Relaxed structures from a DFT study of one Co atom on free-standing monolayer 1H-MoSe2 with one Mo vacancy

They can include metastable forms and reference structures, such as a clean host or a free molecule. Learned potentials proposed many of the starting structures, and made any amorphous part.

A slab (CoMo26Se54, net moment 1 μB), relaxed in r2SCAN+rVV10:
81
Lattice="14.8664 8.5831 0 -14.8664 8.5831 0 0 0 17" pbc="T T F"
Se -0.003 1.881 6.838
Se -4.958 4.757 6.839
Se -1.655 4.766 6.817
Se 1.65 4.766 6.817
Se 4.953 4.757 6.839
Se -9.901 7.6 6.836
Se -6.605 7.613 6.844
Se -3.304 7.617 6.843
Se -0.003 7.62 6.845
Se 3.298 7.617 6.843
Se 6.6 7.613 6.844
Se 9.896 7.6 6.836
Se -11.552 10.471 6.825
Se -8.255 10.47 6.844
Se -4.953 10.474 6.848
Se 4.948 10.474 6.848
Se 8.25 10.47 6.844
Se 11.547 10.471 6.825
Se -6.611 13.332 6.848
Se -3.31 13.336 6.848
Se 3.305 13.336 6.848
Se 6.606 13.332 6.848
Se -1.65 10.48 6.852
Se 1.645 10.48 6.852
Se -0.002 13.347 6.873
Se -1.615 16.223 6.931
Se 1.61 16.222 6.931
Mo -1.681 2.866 8.466
Mo 1.676 2.866 8.466
Mo -6.606 5.707 8.502
Mo -3.301 5.708 8.496
Mo -0.002 5.698 8.489
Mo 3.296 5.708 8.496
Mo 6.601 5.707 8.501
Mo -11.511 8.582 8.503
Mo -8.257 8.561 8.503
Mo -4.955 8.565 8.504
Mo -1.655 8.569 8.505
Mo 1.651 8.568 8.505
Mo 4.949 8.565 8.504
Mo 8.252 8.561 8.503
Mo 11.506 8.582 8.503
Mo -9.911 11.431 8.495
Mo -6.609 11.424 8.504
Mo -3.306 11.428 8.51
Mo -0.002 11.426 8.518
Mo 3.301 11.428 8.511
Mo 6.604 11.424 8.504
Mo 9.905 11.431 8.495
Mo -4.961 14.286 8.509
Mo -1.685 14.27 8.528
Mo 1.68 14.27 8.528
Mo 4.956 14.286 8.509
Co -0.002 16.87 8.566
Se -0.003 1.76 10.021
Se -1.648 16.203 10.125
Se 1.643 16.203 10.125
Se -1.647 4.739 10.152
Se 1.642 4.739 10.152
Se -4.953 4.753 10.155
Se 4.948 4.753 10.155
Se -9.899 7.607 10.175
Se -6.605 7.612 10.162
Se -3.303 7.607 10.161
Se -0.002 7.604 10.154
Se 3.298 7.607 10.161
Se 6.6 7.612 10.162
Se 9.894 7.607 10.175
Se -11.57 10.484 10.151
Se -8.264 10.473 10.158
Se -4.96 10.469 10.164
Se -1.656 10.469 10.17
Se 1.651 10.469 10.17
Se 4.954 10.469 10.164
Se 8.258 10.473 10.158
Se 11.565 10.484 10.151
Se -6.618 13.331 10.161
Se -3.327 13.324 10.183
Se -0.003 13.335 10.18
Se 3.322 13.324 10.183
Se 6.613 13.331 10.161

A slab (CoMo26Se54, net moment 1 μB), relaxed in r2SCAN+rVV10:
81
Lattice="14.8664 8.5831 0 -14.8664 8.5831 0 0 0 17" pbc="T T F"
Se 3.31 1.918 6.826
Se -8.251 4.763 6.845
Se -1.646 4.77 6.847
Se 1.65 4.784 6.836
Se 4.958 4.773 6.843
Se 8.258 4.767 6.848
Se -13.224 7.634 6.842
Se -9.897 7.621 6.818
Se -6.603 7.623 6.842
Se -3.303 7.623 6.848
Se 0.001 7.63 6.848
Se 3.309 7.631 6.843
Se 6.612 7.631 6.848
Se 9.912 7.623 6.847
Se -8.253 10.486 6.839
Se -4.955 10.484 6.843
Se -1.655 10.485 6.843
Se 1.658 10.486 6.839
Se 4.963 10.489 6.842
Se -3.319 13.345 6.836
Se -0.006 13.34 6.826
Se 3.317 13.342 6.818
Se -3.291 1.899 6.872
Se 0.007 1.86 6.93
Se -4.95 4.76 6.851
Se 8.269 10.489 6.851
Se -1.608 16.23 6.93
Mo -4.954 2.859 8.517
Mo -1.648 2.895 8.527
Mo 1.695 2.899 8.503
Mo -9.915 5.724 8.49
Mo -6.603 5.72 8.504
Mo -3.3 5.719 8.509
Mo 0.002 5.724 8.508
Mo 3.304 5.727 8.503
Mo 6.607 5.723 8.504
Mo -11.529 8.594 8.468
Mo -8.257 8.575 8.496
Mo -4.956 8.578 8.503
Mo -1.653 8.582 8.504
Mo 1.657 8.583 8.501
Mo 4.959 8.585 8.503
Mo 8.263 8.581 8.509
Mo 11.535 8.562 8.527
Mo -9.904 11.443 8.495
Mo -6.606 11.438 8.501
Mo -3.308 11.441 8.503
Mo 0.003 11.438 8.495
Mo 3.311 11.445 8.496
Mo 6.611 11.44 8.504
Mo -1.663 14.248 8.503
Mo -4.957 14.301 8.508
Mo 1.659 14.27 8.468
Co -0.241 0.139 8.563
Se -13.322 7.691 10.027
Se 0.006 1.897 10.124
Se -1.64 16.212 10.124
Se -3.301 1.905 10.178
Se -8.264 4.771 10.154
Se -4.956 4.77 10.169
Se -1.648 4.789 10.182
Se 1.657 4.783 10.175
Se 4.957 4.766 10.158
Se -9.923 7.627 10.153
Se -6.611 7.627 10.161
Se -3.304 7.631 10.163
Se 0.004 7.636 10.161
Se 3.308 7.633 10.161
Se 6.606 7.629 10.163
Se 9.894 7.615 10.182
Se -11.554 10.48 10.151
Se -8.258 10.484 10.155
Se -4.957 10.484 10.161
Se -1.649 10.49 10.158
Se 1.658 10.491 10.155
Se 4.955 10.494 10.161
Se 8.257 10.489 10.169
Se -6.612 13.344 10.161
Se -3.314 13.339 10.175
Se 0.013 13.348 10.151
Se 3.3 13.362 10.153

A slab (CoMo26Se54, net moment 3 μB), relaxed in r2SCAN+rVV10:
81
Lattice="14.8664 8.5831 0 -14.8664 8.5831 0 0 0 17" pbc="T T F"
Se 3.305 1.922 6.826
Se -8.257 4.768 6.845
Se -1.651 4.774 6.848
Se 1.645 4.788 6.836
Se 4.953 4.778 6.843
Se 8.253 4.771 6.848
Se -13.231 7.64 6.843
Se -9.902 7.626 6.818
Se -6.608 7.627 6.842
Se -3.308 7.627 6.848
Se -0.005 7.634 6.848
Se 3.304 7.636 6.843
Se 6.607 7.636 6.848
Se 9.907 7.627 6.847
Se -8.257 10.491 6.839
Se -4.96 10.488 6.843
Se -1.661 10.489 6.843
Se 1.653 10.491 6.839
Se 4.957 10.494 6.842
Se -3.324 13.349 6.836
Se -0.012 13.345 6.826
Se 3.311 13.347 6.818
Se -3.295 1.903 6.872
Se 0.002 1.865 6.929
Se -4.955 4.764 6.851
Se 13.253 7.65 6.929
Se 8.263 10.494 6.851
Mo -4.959 2.864 8.517
Mo -1.653 2.899 8.527
Mo 1.691 2.903 8.504
Mo 4.957 2.865 8.495
Mo -9.92 5.728 8.489
Mo -6.608 5.724 8.504
Mo -3.306 5.723 8.51
Mo -0.003 5.729 8.509
Mo 3.299 5.732 8.503
Mo 6.602 5.727 8.504
Mo 9.904 5.723 8.509
Mo -11.534 8.599 8.469
Mo -8.262 8.579 8.496
Mo -4.961 8.583 8.503
Mo -1.658 8.586 8.504
Mo 1.652 8.588 8.501
Mo 4.953 8.59 8.503
Mo 8.257 8.586 8.51
Mo 11.53 8.565 8.527
Mo -6.61 11.443 8.501
Mo -3.314 11.445 8.503
Mo -0.002 11.442 8.495
Mo 6.606 11.445 8.504
Mo 3.306 11.45 8.496
Mo -1.669 14.252 8.504
Mo 1.653 14.275 8.469
Co -0.248 0.143 8.562
Se -13.325 7.694 10.03
Se 0.002 1.901 10.125
Se 13.221 7.632 10.125
Se -3.306 1.909 10.178
Se -8.27 4.775 10.153
Se -4.962 4.774 10.169
Se -1.653 4.793 10.182
Se 1.652 4.788 10.175
Se 4.952 4.771 10.158
Se 8.249 4.765 10.161
Se -9.928 7.631 10.153
Se -6.616 7.631 10.16
Se -3.31 7.634 10.163
Se -0.002 7.641 10.161
Se 3.303 7.638 10.161
Se 6.6 7.633 10.163
Se 9.889 7.619 10.182
Se -11.558 10.485 10.152
Se -8.262 10.488 10.155
Se -4.962 10.488 10.161
Se -1.655 10.494 10.158
Se 1.653 10.496 10.155
Se 4.95 10.499 10.16
Se 8.252 10.494 10.169
Se -3.32 13.343 10.175
Se 0.008 13.352 10.152
Se 3.294 13.367 10.153

A slab (CoMo26Se54, net moment 1 μB), relaxed in r2SCAN+rVV10:
81
Lattice="14.8664 8.5831 0 -14.8664 8.5831 0 0 0 17" pbc="T T F"
Se -3.314 1.912 6.84
Se 3.311 1.912 6.837
Se -4.957 4.771 6.843
Se -1.65 4.781 6.827
Se 1.646 4.781 6.827
Se 4.955 4.772 6.843
Se 8.256 4.766 6.846
Se -9.902 7.619 6.825
Se -6.606 7.629 6.841
Se -3.305 7.629 6.842
Se -0.001 7.632 6.847
Se 3.304 7.629 6.841
Se 6.605 7.629 6.841
Se 9.9 7.619 6.827
Se -8.256 10.487 6.843
Se -4.955 10.488 6.841
Se -1.656 10.488 6.843
Se 1.654 10.488 6.843
Se 4.954 10.488 6.842
Se 8.254 10.488 6.844
Se -3.318 13.348 6.826
Se -0.001 13.343 6.84
Se 3.316 13.348 6.823
Se 6.609 13.349 6.845
Se -0.003 1.84 6.948
Se -13.272 7.662 6.945
Se 13.27 7.662 6.946
Co -0.001 -0.001 8.501
Mo -1.694 2.91 8.502
Mo 1.693 2.908 8.501
Mo 4.961 2.863 8.5
Mo -6.606 5.725 8.5
Mo -3.299 5.724 8.501
Mo -0.002 5.72 8.501
Mo 3.297 5.725 8.5
Mo 6.604 5.724 8.5
Mo 9.911 5.722 8.501
Mo -11.501 8.595 8.499
Mo -8.26 8.575 8.5
Mo -4.956 8.582 8.5
Mo -1.657 8.584 8.501
Mo 1.657 8.583 8.501
Mo 4.954 8.582 8.5
Mo 8.257 8.576 8.501
Mo 11.498 8.594 8.502
Mo -6.606 11.439 8.5
Mo -3.31 11.448 8.501
Mo -0.001 11.437 8.5
Mo 3.308 11.448 8.5
Mo 6.604 11.439 8.5
Mo 9.902 11.447 8.501
Mo -1.675 14.246 8.5
Mo 1.675 14.246 8.5
Mo 4.953 14.305 8.499
Se -0.001 1.838 10.053
Se -13.274 7.663 10.053
Se 13.271 7.663 10.056
Se -3.314 1.912 10.164
Se 3.312 1.911 10.163
Se -8.258 4.767 10.155
Se -4.957 4.772 10.159
Se -1.649 4.782 10.177
Se 1.648 4.781 10.175
Se 4.955 4.771 10.157
Se 8.255 4.765 10.155
Se -9.902 7.619 10.174
Se -6.607 7.63 10.16
Se -3.306 7.63 10.159
Se 0 7.633 10.155
Se 3.304 7.63 10.16
Se 6.604 7.629 10.16
Se 9.899 7.619 10.176
Se -8.256 10.487 10.157
Se -4.956 10.488 10.16
Se -1.656 10.489 10.158
Se 1.654 10.489 10.157
Se 4.954 10.488 10.159
Se 8.253 10.487 10.159
Se -3.318 13.348 10.176
Se 0 13.343 10.161
Se 3.317 13.348 10.176

A slab (CoMo26Se54, net moment 3 μB), relaxed in r2SCAN+rVV10:
81
Lattice="14.8664 8.5831 0 -14.8664 8.5831 0 0 0 17" pbc="T T F"
Se 3.304 1.908 6.822
Se -8.25 4.764 6.839
Se -4.953 4.769 6.842
Se -1.653 4.787 6.825
Se 1.652 4.793 6.818
Se 4.96 4.773 6.831
Se 8.268 4.774 6.847
Se -9.89 7.618 6.818
Se -6.602 7.632 6.837
Se -3.304 7.636 6.839
Se 0 7.64 6.839
Se 3.309 7.634 6.837
Se 6.616 7.63 6.84
Se 9.927 7.63 6.848
Se -8.253 10.493 6.831
Se -4.952 10.497 6.84
Se -1.654 10.495 6.845
Se 1.654 10.493 6.842
Se 4.961 10.487 6.839
Se 8.262 10.487 6.845
Se 11.558 10.484 6.848
Se -0.009 13.35 6.848
Se 3.318 13.342 6.825
Se -3.296 13.365 6.848
Se -0.003 1.9 6.875
Se 1.644 16.214 6.875
Se 13.325 7.693 6.971
Co 0.247 0.143 8.437
Mo -4.958 2.864 8.505
Mo -1.691 2.902 8.496
Mo 1.651 2.899 8.473
Mo 4.957 2.863 8.483
Mo -9.905 5.722 8.492
Mo -6.603 5.726 8.496
Mo -3.3 5.731 8.497
Mo 0.002 5.728 8.492
Mo 3.305 5.723 8.49
Mo 6.607 5.723 8.496
Mo 9.919 5.727 8.511
Mo -11.532 8.565 8.473
Mo -8.259 8.585 8.49
Mo -4.955 8.589 8.497
Mo -1.654 8.587 8.499
Mo 1.657 8.585 8.497
Mo 4.961 8.582 8.497
Mo 8.262 8.579 8.504
Mo 11.534 8.598 8.532
Mo -6.607 11.444 8.496
Mo -3.308 11.449 8.504
Mo 0.001 11.44 8.505
Mo 3.313 11.443 8.497
Mo 6.61 11.442 8.499
Mo -1.654 14.273 8.532
Mo 1.667 14.25 8.497
Se -0.003 1.864 10.071
Se 3.293 1.902 10.128
Se 4.954 4.763 10.149
Se -8.265 10.493 10.149
Se 1.612 16.232 10.071
Se -3.305 1.921 10.174
Se -8.255 4.77 10.152
Se -4.954 4.777 10.157
Se -1.646 4.787 10.164
Se 1.65 4.773 10.153
Se 8.256 4.767 10.156
Se -9.909 7.626 10.153
Se -6.609 7.635 10.152
Se -3.306 7.635 10.157
Se 0.003 7.633 10.152
Se 3.307 7.626 10.152
Se 6.607 7.626 10.158
Se 9.902 7.625 10.182
Se 13.23 7.638 10.158
Se -4.96 10.492 10.158
Se -1.655 10.489 10.161
Se 1.66 10.488 10.157
Se 4.96 10.487 10.157
Se 8.257 10.49 10.161
Se -3.313 13.346 10.182
Se 0.01 13.343 10.174
Se 3.323 13.348 10.164
